Relaxed surfaces of UCdO4 (P21/c)

Miller indices refer to the conventional cell with roughly a = 6.0 Å, b = 5.1 Å, c = 6.2 Å, beta = 112.0°. A slab's termination, or an adsorbate's site, needn't be the most stable one. Unless it was free, the lattice is the bulk crystal's, which may come from another functional.

A (11-1) slab (6 Cd, 24 O and 6 U atoms), relaxed in r2SCAN:
36
Lattice="6.7809 0 0 -3.186 7.1969 0 0 0 25.5054" pbc="T T F"
O 5.316 0.059 7.907
O -1.743 7.04 7.865
O 0.105 2.341 8.929
O 3.126 2.268 9.022
Cd 3.328 0.017 9.06
U 6.759 0.017 9.129
U 1.738 3.607 9.128
O 3.363 4.891 9.132
O 0.387 4.97 9.056
Cd 5.13 3.605 9.283
O 1.371 0.028 10.531
O 5.123 0.16 10.624
O 1.609 3.534 11.255
O -1.481 3.726 11.453
O 0.164 5.784 12.645
O 3.58 1.43 12.712
Cd 1.593 0.096 12.753
U 4.983 0.096 12.753
U 0 3.695 12.753
Cd 3.39 3.695 12.753
O 3.201 5.959 12.794
O -0.164 1.605 12.86
O 1.481 3.663 14.052
O -1.609 3.855 14.25
O 4.844 0.033 14.881
O 1.815 0.165 14.975
Cd 1.651 3.784 16.222
U 3.208 0.176 16.377
Cd 6.639 0.175 16.446
O -0.387 2.419 16.45
O 3.418 2.498 16.374
U 5.043 3.782 16.378
O 3.655 5.122 16.484
O -0.105 5.048 16.577
O 4.651 0.133 17.598
O 1.743 0.349 17.641

A (001) slab (4 Cd, 16 O and 4 U atoms), relaxed in r2SCAN:
24
Lattice="5.1565 0 0 0 5.9461 0 0 0 25.9588" pbc="T T F"
O 3.704 1.057 7.938
O 4.22 4.297 8.113
U 5.101 5.874 8.7
Cd 2.71 2.788 8.821
O 0.907 1.532 9.317
O 1.473 4.685 9.557
O 4.084 5.94 10.685
O 3.447 3.158 10.953
Cd 0.016 1.805 11.535
U 2.548 4.785 11.545
O 1.691 0.447 12.201
O 1.035 3.614 12.463
O 3.613 4.809 13.496
O 4.269 2.03 13.758
Cd 2.594 0.672 14.424
U 5.126 3.638 14.414
O 0.869 5.265 15.006
O 1.506 2.483 15.274
O 4.051 3.738 16.402
O 3.485 0.945 16.642
Cd 0.132 5.635 17.138
U 2.522 2.549 17.259
O 1.642 4.126 17.846
O 1.126 1.42 18.02

A (10-1) slab (6 Cd, 24 O and 6 U atoms), relaxed in r2SCAN:
36
Lattice="5.1565 0 0 0 6.7809 0 0 0 29.9252" pbc="T T F"
O 4.356 1.315 7.627
O 4.409 5.196 7.729
Cd 4.977 3.348 8.641
U 0.031 6.767 8.66
O 1.072 1.716 9.522
O 1.01 5.466 9.674
O 3.645 0.239 10.247
O 3.44 3.252 10.224
U 2.539 1.815 11.177
Cd 2.58 5.228 11.238
O 1.45 3.424 12.133
O 1.606 0.42 12.154
O 4.222 5.015 12.739
O 4.022 1.985 12.767
Cd 5.126 0.214 13.707
U 5.13 3.593 13.709
O 1.081 5.221 14.638
O 0.886 2.185 14.689
O 3.465 0.021 15.236
O 3.659 3.766 15.287
Cd 2.548 1.992 16.218
U 2.552 5.395 16.216
O 1.444 0.221 17.158
O 1.644 3.972 17.187
O 4.185 1.786 17.771
O 4.028 5.564 17.792
U 5.117 0.392 18.749
Cd 0.002 3.76 18.687
O 1.067 1.968 19.678
O 0.862 5.735 19.701
O 3.588 3.522 20.252
O 3.651 0.491 20.403
U 2.609 2.221 21.265
Cd 2.399 5.639 21.284
O 1.831 3.791 22.197
O 1.778 0.891 22.298

A (010) slab (4 Cd, 16 O and 4 U atoms), relaxed in r2SCAN:
24
Lattice="5.9461 0 0 -2.3128 5.7254 0 0 0 25.3546" pbc="T T F"
O 0.325 1.776 7.788
O 2.186 5.136 7.827
U 0.043 0.069 8.76
Cd 1.722 3.027 8.813
O 1.613 0.536 9.744
O 3.58 3.803 9.701
O 4.701 1.011 10.311
O 0.421 3.519 10.548
U 4.721 2.848 11.356
Cd 0.62 5.718 11.448
O 3.084 2.218 12.218
O -1.215 4.696 12.437
O -0.058 1.833 12.918
O 1.928 5.081 13.136
Cd 1.776 2.856 13.906
U 3.565 5.711 13.998
O 1.577 0.657 14.807
O 3.545 3.873 15.044
O 0.456 3.398 15.61
O 4.736 0.94 15.653
Cd 2.878 0.164 16.541
U -1.113 2.931 16.594
O 3.343 2.273 17.527
O -0.832 4.639 17.567
